Relaxed surfaces of Ga2Be3Si6O18 (P6/mcc)

Miller indices refer to the conventional cell with roughly a = 9.4 Å, c = 9.2 Å. A slab's termination, or an adsorbate's site, needn't be the most stable one. Unless it was free, the lattice is the bulk crystal's, which may come from another functional.

A (10-11) slab (12 Be, 8 Ga, 72 O and 24 Si atoms), relaxed in r2SCAN with the first 46 atoms held:
116
Lattice="9.3376 0 0 4.6688 12.2508 0 0 0 26.1666" pbc="T T F"
O 8.334 5.287 10.885
O 5.673 5.211 10.972
O 3.939 3.225 11.206
O 6.388 7.476 11.313
O 8.622 1.312 11.357
Si 2.363 3.029 11.429
O 11.137 9.128 11.459
Be 2.334 5.972 11.565
Be 7.003 5.972 11.565
Be 4.669 12.098 11.565
O 6.469 2.817 11.67
Si 7.032 8.916 11.7
O 1.719 4.469 11.816
O 13.291 10.632 11.773
O 8.608 8.72 11.924
O 3.665 6.658 12.244
O 10.341 6.734 12.157
Si 7.729 2.166 12.411
Si 10.092 8.325 12.373
O 2.139 1.983 12.619
Ga 9.338 5.083 12.577
O 5.384 12.08 13.045
O 8.622 3.321 13.122
O 7.619 5.916 13.088
O 6.388 9.485 13.079
O 7.198 1.167 13.547
Ga 4.669 10.318 13.59
Si 1.609 0.984 13.756
Si 3.914 7.076 13.794
O 10.341 8.743 13.923
O 3.665 8.667 14.009
O 5.398 6.681 14.243
O 10.053 4.769 14.394
O 12.287 10.932 14.351
O 2.869 0.333 14.497
Si 6.974 6.485 14.466
Be 9.338 3.303 14.602
Be 7.003 9.429 14.602
Be 11.672 9.429 14.602
Si 6.974 0.121 14.738
O 2.869 6.274 14.707
O 0.715 1.838 14.81
O 7.619 7.925 14.853
O 10.067 12.176 14.961
O 8.334 10.191 15.195
O 5.673 10.115 15.281
O 5.402 4.806 7.103
O 2.853 6.743 7.541
O 10.117 11.916 7.66
O 0.899 1.793 7.835
O 3.697 1.762 7.912
Ga 4.408 3.454 7.873
Si 6.08 5.907 7.99
O 2.75 4.076 8.197
O 5.463 9.931 8.289
Be 2.042 2.546 8.435
O 7.584 5.72 8.379
Si 4.132 0.283 8.467
Si 2.349 5.698 8.548
O 5.412 7.163 8.645
O 7.52 11.599 8.566
Be 4.788 8.664 8.675
O 7.439 1.074 8.867
O 10.092 5.476 8.887
Be 7.126 2.556 9.017
Si 11.053 12.099 9.016
O 5.714 3.231 9.242
O 8.381 3.358 9.191
Si 8.684 4.933 9.341
Si 6.262 10.874 9.299
Ga 9.44 1.47 9.398
O 11.814 10.798 9.567
O 5.044 0.353 9.873
O 3.96 8.629 10.028
O 1.756 2.445 10.067
O 3.007 5.96 10.075
O 5.354 12.01 10.068
O 6.849 9.967 10.516
Ga 4.606 6.875 10.613
Si 12.382 9.805 10.715
Si 5.408 3.626 10.828
Si 8.599 11.775 15.338
Si 10.962 5.597 15.452
Ga 9.401 8.526 15.554
O 7.157 5.435 15.651
O 7.581 0.706 16.1
O 8.652 3.391 16.099
O 10.047 6.772 16.139
O 10.999 9.441 16.092
O 4.293 2.797 16.294
O 2.193 4.604 16.6
Ga 9.235 1.681 16.768
Si 5.322 10.468 16.825
Si 7.745 4.527 16.868
O 8.293 12.17 16.925
O 5.625 12.044 16.976
Be 2.212 0.594 17.15
Si 2.954 3.302 17.15
O 1.898 2.077 17.3
O 3.914 9.926 17.28
Be 9.219 6.738 17.492
O 8.595 8.238 17.522
O 6.486 3.802 17.601
Si 11.657 9.703 17.618
Be 7.295 0.604 17.732
Si 5.206 2.867 17.699
O 6.423 9.681 17.788
O 8.543 5.47 17.878
O 11.257 11.326 17.969
Si 7.927 9.495 18.177
O 5.641 1.388 18.255
O 8.438 1.358 18.332
Ga 9.599 11.947 18.294
O 3.889 3.485 18.507
O 11.153 8.658 18.625
O 8.604 10.595 19.064

A (11-20) slab (18 Be, 12 Ga, 108 O and 36 Si atoms), relaxed in r2SCAN with the first 64 atoms held:
174
Lattice="9.2027 0 0 0 16.1732 0 0 0 27.9464" pbc="T T F"
Ga 2.301 5.391 11.639
Ga 6.902 5.391 11.639
Be 2.301 8.087 11.639
Be 6.902 8.087 11.639
Ga 2.301 10.782 11.639
Ga 6.902 10.782 11.639
O 0 2.499 12.368
Si 4.601 3.098 12.393
O 3.264 6.963 12.354
O 5.939 6.963 12.354
O 1.337 9.21 12.354
O 7.865 9.21 12.354
Si 0 13.076 12.393
O 4.601 13.674 12.368
O 3.264 3.986 12.643
O 5.939 3.986 12.643
O 1.337 12.188 12.643
O 7.865 12.188 12.643
Si 4.601 7.191 13.248
Si 0 8.982 13.248
O 4.601 1.882 13.439
O 1.337 5.224 13.358
O 7.865 5.224 13.358
O 3.264 10.949 13.358
O 5.939 10.949 13.358
O 0 14.292 13.439
O 0 7.469 13.778
O 4.601 8.704 13.778
Si 0 2.202 13.944
Si 4.601 13.971 13.944
Be 2.301 4.043 13.973
Be 6.902 4.043 13.973
Si 0 5.884 14.002
Si 4.601 10.289 14.002
Be 2.301 12.13 13.973
Be 6.902 12.13 13.973
O 0 0.618 14.168
O 4.601 15.555 14.168
O 4.601 6.205 14.508
O 0 9.968 14.508
O 1.337 2.862 14.589
O 7.865 2.862 14.589
O 3.264 13.311 14.589
O 5.939 13.311 14.589
Si 4.601 0.895 14.699
Si 0 15.278 14.699
O 3.264 4.101 15.304
O 5.939 4.101 15.304
O 1.337 12.072 15.304
O 7.865 12.072 15.304
O 3.264 1.123 15.592
O 5.939 1.123 15.592
Si 4.601 4.989 15.553
O 0 5.587 15.578
O 4.601 10.586 15.578
Si 0 11.184 15.553
O 1.337 15.05 15.592
O 7.865 15.05 15.592
Be 2.301 0 16.308
Be 6.902 0 16.308
Ga 2.301 2.696 16.308
Ga 6.902 2.696 16.308
Ga 2.301 13.478 16.308
Ga 6.902 13.478 16.308
O 1.295 1.039 7.357
O 3.307 15.134 7.357
O 7.548 4.256 7.612
O 6.256 11.917 7.612
Ga 1.767 2.661 7.688
Ga 2.834 13.512 7.688
O 4.969 5.174 7.839
O 8.835 10.999 7.839
Be 6.902 0 7.922
Be 6.05 4.049 7.917
Be 7.754 12.124 7.917
O 8.045 0.811 8.056
O 5.759 15.362 8.056
O 0.996 4.188 8.192
O 3.605 11.985 8.192
O 5.689 2.591 8.378
O 8.115 13.582 8.378
Si 0.303 0.66 8.617
Si 8.636 4.653 8.648
Si 5.168 11.52 8.648
Si 4.298 15.513 8.617
O 3.157 3.122 8.704
O 1.444 13.051 8.704
O 8.976 6.206 8.836
O 4.828 9.967 8.836
O 3.904 0.764 9.193
O 0.697 15.409 9.193
Si 4.461 2.282 9.303
Si 4.75 5.829 9.275
Si 9.054 10.345 9.275
Si 0.14 13.892 9.303
Be 2.335 4.317 9.373
O 4.746 7.453 9.39
O 9.058 8.72 9.39
Be 2.266 11.856 9.373
O 0.549 1.744 9.824
O 4.052 14.429 9.824
O 3.262 5.419 9.899
O 1.34 10.754 9.899
Si 9.147 7.264 10.034
Si 4.657 8.909 10.034
O 8.333 3.963 10.194
O 5.907 5.152 10.164
O 7.897 11.021 10.164
O 5.471 12.21 10.194
O 1.567 3.911 10.724
O 3.035 12.262 10.724
Si 0.266 2.971 10.849
Si 4.336 13.202 10.849
O 4.588 2.548 10.881
O 1.31 6.994 10.893
O 3.292 9.179 10.893
O 0.013 13.625 10.881
O 7.886 6.971 11.014
O 5.918 9.203 11.014
O 1.317 1.116 16.932
O 3.284 15.057 16.932
O 7.893 1.092 17.054
Si 8.937 5.115 17.097
O 4.614 5.538 17.065
O 9.19 10.635 17.065
Si 4.867 11.058 17.097
O 5.911 15.081 17.054
O 7.636 4.176 17.222
O 6.168 11.998 17.222
O 3.296 2.934 17.783
O 0.87 4.124 17.752
O 3.732 12.049 17.752
O 1.306 13.239 17.783
Si 0.056 0.823 17.912
Si 4.546 15.35 17.912
O 5.941 2.668 18.047
O 7.863 13.506 18.047
O 8.654 6.343 18.122
O 5.15 9.83 18.122
O 4.457 0.634 18.557
Be 6.868 3.77 18.573
Si 4.742 5.805 18.643
Si 9.062 10.368 18.643
Be 6.936 12.403 18.573
O 0.145 15.539 18.557
Si 4.453 2.258 18.671
Si 0.149 13.915 18.671
O 5.299 7.323 18.754
O 8.505 8.851 18.754
O 0.227 1.88 19.111
O 4.374 14.293 19.111
O 6.046 4.964 19.242
O 7.759 11.209 19.242
Si 0.566 3.433 19.299
Si 8.9 7.427 19.33
Si 4.904 8.746 19.33
Si 4.035 12.74 19.299
O 3.514 5.496 19.569
O 1.088 10.677 19.569
O 8.206 3.898 19.754
O 5.598 12.275 19.754
O 1.158 7.275 19.89
O 3.443 8.898 19.89
Be 3.153 4.038 20.029
Be 2.301 8.087 20.024
Be 1.448 12.136 20.029
O 4.233 2.912 20.107
O 0.368 13.261 20.107
O 1.654 3.831 20.334
Ga 7.436 5.426 20.258
Ga 6.368 10.747 20.258
O 2.947 12.342 20.334
O 7.908 7.048 20.589
O 5.896 9.126 20.589

A (11-20) slab (30 Be, 20 Ga, 180 O and 60 Si atoms), relaxed in r2SCAN with the first 64 atoms held:
290
Lattice="9.2027 0 0 0 16.1732 0 0 0 37.284" pbc="T T F"
Be 2.301 0 16.308
Be 6.902 0 16.308
Ga 2.301 2.696 16.308
Ga 6.902 2.696 16.308
Ga 2.301 13.478 16.308
Ga 6.902 13.478 16.308
O 1.337 1.123 17.023
O 7.865 1.123 17.023
O 4.601 5.587 17.037
O 0 10.586 17.037
O 3.264 15.05 17.023
O 5.939 15.05 17.023
Si 0 4.989 17.062
Si 4.601 11.184 17.062
O 1.337 4.101 17.311
O 7.865 4.101 17.311
O 3.264 12.072 17.311
O 5.939 12.072 17.311
Si 0 0.895 17.916
Si 4.601 15.278 17.916
O 3.264 2.862 18.027
O 5.939 2.862 18.027
O 1.337 13.311 18.027
O 7.865 13.311 18.027
O 0 6.205 18.107
O 4.601 9.968 18.107
O 4.601 0.618 18.447
O 0 15.555 18.447
Be 2.301 4.043 18.642
Be 6.902 4.043 18.642
Si 4.601 5.884 18.613
Si 0 10.289 18.613
Be 2.301 12.13 18.642
Be 6.902 12.13 18.642
Si 4.601 2.202 18.671
Si 0 13.971 18.671
O 4.601 7.469 18.837
O 0 8.704 18.837
O 0 1.882 19.177
O 4.601 14.292 19.177
O 3.264 5.224 19.257
O 5.939 5.224 19.257
O 1.337 10.949 19.257
O 7.865 10.949 19.257
Si 0 7.191 19.367
Si 4.601 8.982 19.367
O 1.337 3.986 19.973
O 7.865 3.986 19.973
O 3.264 12.188 19.973
O 5.939 12.188 19.973
O 4.601 2.499 20.247
Si 0 3.098 20.222
Si 4.601 13.076 20.222
O 0 13.674 20.247
O 1.337 6.963 20.261
O 7.865 6.963 20.261
O 3.264 9.21 20.261
O 5.939 9.21 20.261
Ga 2.301 5.391 20.976
Ga 6.902 5.391 20.976
Be 2.301 8.087 20.976
Be 6.902 8.087 20.976
Ga 2.301 10.782 20.976
Ga 6.902 10.782 20.976
O 1.266 1.065 7.314
O 3.336 15.108 7.314
O 7.58 4.226 7.556
O 6.225 11.948 7.556
Ga 1.738 2.671 7.76
Ga 2.864 13.502 7.76
Be 6.088 4.017 7.878
O 5.069 5.187 7.92
O 8.735 10.986 7.92
Be 7.716 12.157 7.878
Be 6.902 0 8.065
O 8.051 0.803 8.216
O 1.024 4.26 8.185
O 3.578 11.913 8.185
O 5.753 15.37 8.216
O 5.684 2.57 8.338
O 8.12 13.604 8.338
Si 0.358 0.644 8.62
Si 8.637 4.641 8.622
Si 5.167 11.533 8.622
Si 4.244 15.529 8.62
O 3.17 3.182 8.701
O 1.431 12.991 8.701
O 8.847 6.202 8.904
O 4.957 9.971 8.904
O 3.839 0.792 9.169
O 0.762 15.381 9.169
Si 4.451 2.297 9.273
Si 4.801 5.854 9.336
Si 9.003 10.32 9.336
Si 0.15 13.876 9.273
Be 2.349 4.38 9.388
O 4.826 7.475 9.435
O 8.979 8.698 9.435
Be 2.252 11.793 9.388
O 0.734 1.774 9.765
O 3.867 14.399 9.765
O 3.284 5.483 9.907
O 1.318 10.69 9.907
O 8.359 3.876 10.095
Si 9.086 7.249 10.095
Si 4.719 8.924 10.095
O 5.445 12.298 10.095
O 5.863 5.195 10.341
O 7.941 10.978 10.341
O 4.612 2.568 10.849
Si 0.324 2.99 10.793
O 1.603 3.977 10.763
O 2.998 12.196 10.763
Si 4.277 13.183 10.793
O 9.192 13.605 10.849
O 1.3 6.994 10.878
O 3.302 9.18 10.878
O 7.873 7.013 11.16
O 5.931 9.16 11.16
Be 2.301 8.087 11.558
Ga 2.413 5.47 11.678
Ga 2.188 10.703 11.678
Ga 6.83 5.492 11.805
Ga 6.974 10.681 11.805
Be 6.902 8.087 11.877
O 9.161 2.473 12.265
O 4.643 13.7 12.265
Si 4.694 3.109 12.356
O 3.274 7.028 12.359
O 1.328 9.146 12.359
Si 9.11 13.064 12.356
O 6.109 3.853 12.647
O 5.963 6.999 12.632
O 7.841 9.174 12.632
O 7.695 12.32 12.647
O 3.439 4.088 12.685
O 1.162 12.085 12.685
O 4.591 1.871 13.387
O 1.421 5.216 13.368
O 7.949 5.188 13.35
Si 4.54 7.232 13.351
Si 0.061 8.941 13.351
O 3.18 10.958 13.368
O 5.855 10.985 13.35
O 0.01 14.302 13.387
Si 0.03 2.189 13.874
O 0.105 7.439 13.884
O 4.496 8.734 13.884
Si 4.571 13.984 13.874
Be 2.388 4.025 13.952
Be 6.979 3.997 13.982
Si 0.077 5.852 14.008
Si 4.524 10.321 14.008
Be 2.213 12.148 13.952
Be 6.825 12.176 13.982
O 0.01 0.606 14.107
O 4.591 15.567 14.107
O 1.387 2.831 14.494
O 3.214 13.342 14.494
O 7.926 2.842 14.591
O 4.458 6.209 14.57
O 0.143 9.965 14.57
O 5.879 13.331 14.591
Si 4.598 0.902 14.663
Si 0.004 15.271 14.663
O 3.292 4.04 15.326
O 5.969 4.123 15.289
O 1.31 12.133 15.326
O 7.835 12.05 15.289
O 3.27 1.116 15.582
O 5.939 1.127 15.567
Si 4.603 4.968 15.565
O 0.022 5.535 15.573
O 4.579 10.638 15.573
Si 9.201 11.206 15.565
O 7.865 15.047 15.567
O 1.331 15.058 15.582
O 9.181 2.551 21.711
Si 4.6 3.119 21.719
O 3.263 6.96 21.717
O 5.932 6.971 21.702
O 1.338 9.213 21.717
O 7.872 9.202 21.702
Si 0.002 13.054 21.719
O 4.624 13.622 21.711
O 3.234 3.964 21.995
O 5.911 4.046 21.958
O 7.893 12.127 21.958
O 1.367 12.21 21.995
Si 4.605 7.185 22.621
Si 9.199 8.989 22.621
O 4.745 1.878 22.714
O 1.277 5.244 22.693
O 3.324 10.929 22.693
O 9.059 14.295 22.714
O 7.816 5.255 22.79
O 5.989 10.918 22.79
O 9.192 7.48 23.177
O 4.612 8.693 23.177
Si 9.125 2.235 23.276
Be 2.223 4.089 23.302
Be 6.815 4.062 23.332
Be 2.378 12.084 23.302
Be 6.989 12.112 23.332
Si 4.679 13.939 23.276
O 9.097 0.647 23.4
Si 9.173 5.898 23.409
Si 4.631 10.276 23.409
O 4.707 15.526 23.4
Si 4.662 0.855 23.933
O 1.254 2.899 23.934
O 7.782 2.871 23.916
O 4.611 6.215 23.897
O 9.193 9.958 23.897
O 3.347 13.275 23.934
O 6.022 13.302 23.916
Si 9.142 15.319 23.933
O 5.764 3.998 24.599
O 3.094 4.233 24.637
O 1.508 11.94 24.637
O 8.04 12.175 24.599
O 3.24 1.087 24.652
O 1.361 15.086 24.652
O 5.929 1.059 24.925
Si 4.509 4.978 24.928
Si 0.093 11.195 24.928
O 7.875 15.114 24.925
O 0.042 5.614 25.019
O 4.56 10.559 25.019
Be 2.301 0 25.407
Ga 2.373 2.595 25.479
Ga 2.228 13.579 25.479
Ga 6.79 2.616 25.606
Ga 7.015 13.557 25.606
Be 6.902 0 25.726
O 1.33 1.073 26.124
O 3.272 15.1 26.124
O 7.903 1.093 26.406
O 4.591 5.518 26.435
O 0.011 10.655 26.435
O 5.901 15.08 26.406
O 7.599 4.11 26.521
Si 8.878 5.097 26.491
Si 4.926 11.076 26.491
O 6.205 12.064 26.521
O 3.34 2.891 26.943
O 1.262 13.282 26.943
Si 0.117 0.837 27.189
O 0.843 4.211 27.189
O 3.758 11.962 27.189
Si 4.484 15.336 27.189
O 5.919 2.604 27.377
O 7.885 13.569 27.377
O 8.468 6.312 27.519
O 5.336 9.861 27.519
O 4.377 0.611 27.849
O 0.224 15.562 27.849
Si 4.402 2.233 27.948
Be 6.853 3.706 27.896
Be 6.951 12.467 27.896
Si 0.199 13.94 27.948
Si 4.752 5.789 28.011
Si 9.052 10.384 28.011
O 5.363 7.294 28.115
O 8.441 8.879 28.115
O 0.355 1.885 28.38
O 4.246 14.289 28.38
O 6.032 4.905 28.583
O 7.772 11.268 28.583
Si 0.566 3.446 28.662
Si 8.845 7.442 28.664
Si 4.959 8.731 28.664
Si 4.036 12.727 28.662
O 3.519 5.517 28.946
O 1.083 10.656 28.946
O 8.179 3.826 29.099
O 1.152 7.284 29.068
O 3.45 8.889 29.068
O 5.625 12.347 29.099
Be 2.301 8.087 29.219
O 4.134 2.899 29.364
Be 3.115 4.07 29.406
Be 1.486 12.103 29.406
O 0.468 13.274 29.364
Ga 7.465 5.415 29.524
Ga 6.339 10.758 29.524
O 1.623 3.861 29.728
O 2.978 12.312 29.728
O 7.937 7.021 29.97
O 5.867 9.152 29.97

A (10-10) slab (12 Be, 8 Ga, 72 O and 24 Si atoms), relaxed in r2SCAN with the first 56 atoms held:
116
Lattice="9.2027 0 0 0 9.3376 0 0 0 30.1132" pbc="T T F"
O 0 2.139 11.689
O 4.601 7.198 11.689
Si 4.601 1.609 11.966
Si 0 7.729 11.966
O 3.264 0.715 12.194
O 5.939 0.715 12.194
O 1.337 8.622 12.194
O 7.865 8.622 12.194
O 4.601 2.869 12.952
O 0 6.469 12.952
Si 0 2.363 13.273
Si 4.601 6.974 13.273
O 0 3.939 13.57
O 4.601 5.398 13.57
Ga 2.301 0 13.766
Ga 6.902 0 13.766
O 1.337 1.719 13.933
O 7.865 1.719 13.933
O 3.264 7.619 13.933
O 5.939 7.619 13.933
Si 4.601 3.914 14.169
Si 0 5.423 14.169
Be 2.301 2.334 15.114
Be 6.902 2.334 15.114
O 3.264 3.665 15.057
O 5.939 3.665 15.057
O 1.337 5.673 15.057
O 7.865 5.673 15.057
Be 2.301 7.003 15.114
Be 6.902 7.003 15.114
O 3.264 1.004 15.172
O 5.939 1.004 15.172
O 1.337 8.334 15.172
O 7.865 8.334 15.172
Si 4.601 0.755 16.06
Si 0 8.583 16.06
O 1.337 2.95 16.295
O 7.865 2.95 16.295
O 3.264 6.388 16.295
O 5.939 6.388 16.295
Ga 2.301 4.669 16.462
Ga 6.902 4.669 16.462
O 0 0.73 16.658
O 4.601 8.608 16.658
Si 0 2.305 16.955
Si 4.601 7.032 16.955
O 4.601 1.8 17.276
O 0 7.538 17.276
O 3.264 3.954 18.034
O 5.939 3.954 18.034
O 1.337 5.384 18.034
O 7.865 5.384 18.034
Si 4.601 3.06 18.262
Si 0 6.278 18.262
O 0 2.529 18.54
O 4.601 6.808 18.54
O 8.04 3.207 6.84
O 3.438 6.13 6.84
O 7.335 0.595 6.956
O 2.734 8.742 6.956
Be 7.082 2.073 7.18
Be 2.48 7.265 7.18
O 1.429 3.875 7.314
O 6.031 5.462 7.314
Be 2.703 3.375 7.789
Si 9.142 3.714 7.826
Si 4.541 5.623 7.826
Be 7.305 5.962 7.789
O 3.245 1.948 8.243
O 7.847 7.389 8.243
O 5.996 2.296 8.28
O 1.394 7.041 8.28
O 4.013 4.111 8.421
O 8.614 5.227 8.421
Ga 2.51 0.232 8.451
Ga 7.112 9.105 8.451
Si 4.617 2.604 8.906
Si 0.016 6.733 8.906
O 9.196 2.853 9.211
O 4.595 6.484 9.211
O 1.372 0.726 9.934
O 5.973 8.611 9.934
O 7.924 0.646 9.983
O 3.322 8.692 9.983
Si 0.015 1.607 10.178
Si 4.616 7.731 10.178
O 4.57 2.264 10.483
O 9.171 7.073 10.483
Be 6.912 0.003 11.082
Be 2.311 9.334 11.082
Be 2.296 4.664 19.114
Be 6.897 4.674 19.114
O 4.602 2.683 19.84
O 0.001 6.655 19.84
Si 9.184 2.948 20.069
Si 4.583 6.39 20.069
O 7.835 3.842 20.218
O 3.234 5.495 20.218
O 1.341 3.832 20.25
O 5.942 5.505 20.25
O 9.117 1.62 21.013
O 4.515 7.717 21.013
Si 4.602 2.6 21.492
Si 0 6.737 21.492
O 4.539 0.966 21.688
Ga 2.294 4.684 21.668
Ga 6.895 4.653 21.668
O 9.141 8.372 21.688
Si 0.564 0.47 21.967
Si 5.165 8.868 21.967
O 5.94 3.234 22.156
O 3.356 3.362 22.177
O 7.957 5.975 22.177
O 1.339 6.104 22.156
O 1.705 0.777 22.911
O 6.306 8.561 22.911

A (0001) slab (12 Be, 8 Ga, 72 O and 24 Si atoms), relaxed in r2SCAN with the first 64 atoms held:
116
Lattice="9.3376 0 0 -4.6688 8.0866 0 0 0 32.3455" pbc="T T F"
O 3.954 1.123 11.571
O 6.388 2.862 11.571
O 1.004 3.986 11.571
O 3.665 4.101 11.571
O -1.719 5.224 11.571
O 0.715 6.963 11.571
Be 4.669 0 12.535
Ga 4.669 2.696 12.535
Be -2.334 4.043 12.535
Be 2.334 4.043 12.535
Ga 0 5.391 12.535
O 5.384 1.123 13.498
O 2.95 2.862 13.498
O -1.004 3.986 13.498
O 5.673 4.101 13.498
O 1.719 5.224 13.498
O -0.715 6.963 13.498
O 2.529 0.618 14.835
Si 6.278 0.895 14.835
O 7.538 1.882 14.835
Si 2.305 2.202 14.835
O 0.73 2.499 14.835
Si -0.755 3.098 14.835
Si 5.423 4.989 14.835
O 3.939 5.587 14.835
Si 2.363 5.884 14.835
O -2.869 6.205 14.835
Si -1.609 7.191 14.835
O 2.139 7.469 14.835
O 5.384 1.123 16.173
O 2.95 2.862 16.173
O -1.004 3.986 16.173
O 5.673 4.101 16.173
O 1.719 5.224 16.173
O -0.715 6.963 16.173
Be 4.669 0 17.136
Ga 4.669 2.696 17.136
Be -2.334 4.043 17.136
Be 2.334 4.043 17.136
Ga 0 5.391 17.136
O 3.954 1.123 18.1
O 6.388 2.862 18.1
O 1.004 3.986 18.1
O 3.665 4.101 18.1
O -1.719 5.224 18.1
O 0.715 6.963 18.1
O 6.808 0.618 19.437
Si 3.06 0.895 19.437
O 1.8 1.882 19.437
Si 7.032 2.202 19.437
O -0.73 2.499 19.437
Si 0.755 3.098 19.437
Si 3.914 4.989 19.437
O 5.398 5.587 19.437
Si -2.363 5.884 19.437
O 2.869 6.205 19.437
Si 1.609 7.191 19.437
O -2.139 7.469 19.437
O 3.954 1.123 20.774
O 6.388 2.862 20.774
O 1.004 3.986 20.774
O 3.665 4.101 20.774
O -1.719 5.224 20.774
O 0.715 6.963 20.774
O 6.342 4.025 6.711
O 5.599 0.707 6.936
Ga 5.889 2.381 7.039
O 1.435 5.025 6.956
Be 2.163 4.229 8.044
Be 6.749 4.248 8.142
Ga 0.123 5.355 8.099
Be 4.916 0.246 8.197
O 3.483 4.163 8.804
O -1.66 5.344 8.796
O 3.865 1.057 8.883
O 6.567 2.887 8.902
O 0.666 6.95 8.939
O 0.837 3.83 8.978
O 5.441 5.399 10.057
O 6.704 0.621 10.152
Si 3.063 0.868 10.234
Si 3.873 4.92 10.152
Si -2.373 5.889 10.237
O 1.796 1.827 10.332
Si 7.047 2.174 10.272
Si 0.724 2.983 10.343
O 2.932 6.249 10.291
Si 1.63 7.168 10.258
O -2.229 7.457 10.332
O -0.714 2.311 10.468
Be 4.669 0 21.684
Be -2.334 4.043 21.684
Be 2.334 4.043 21.684
Ga 4.669 2.696 21.754
Ga 0 5.391 21.754
O 5.533 0.955 22.635
O 2.73 2.817 22.635
O -1.075 3.772 22.635
O 5.744 4.314 22.635
O 1.94 5.269 22.635
O -0.864 7.132 22.635
Si 6.11 0.359 24.082
Si 1.925 2.616 24.082
Si -1.303 2.975 24.082
Si 5.972 5.111 24.082
Si 2.744 5.471 24.082
Si -1.441 7.728 24.082
O 2.404 1.055 24.36
O 7.222 1.554 24.36
O 0.288 2.612 24.362
O 4.381 5.478 24.361
O -2.551 6.531 24.362
O 2.263 7.03 24.362
O 4.669 0.002 24.861
O 2.336 4.043 24.861
O 7.003 4.043 24.861
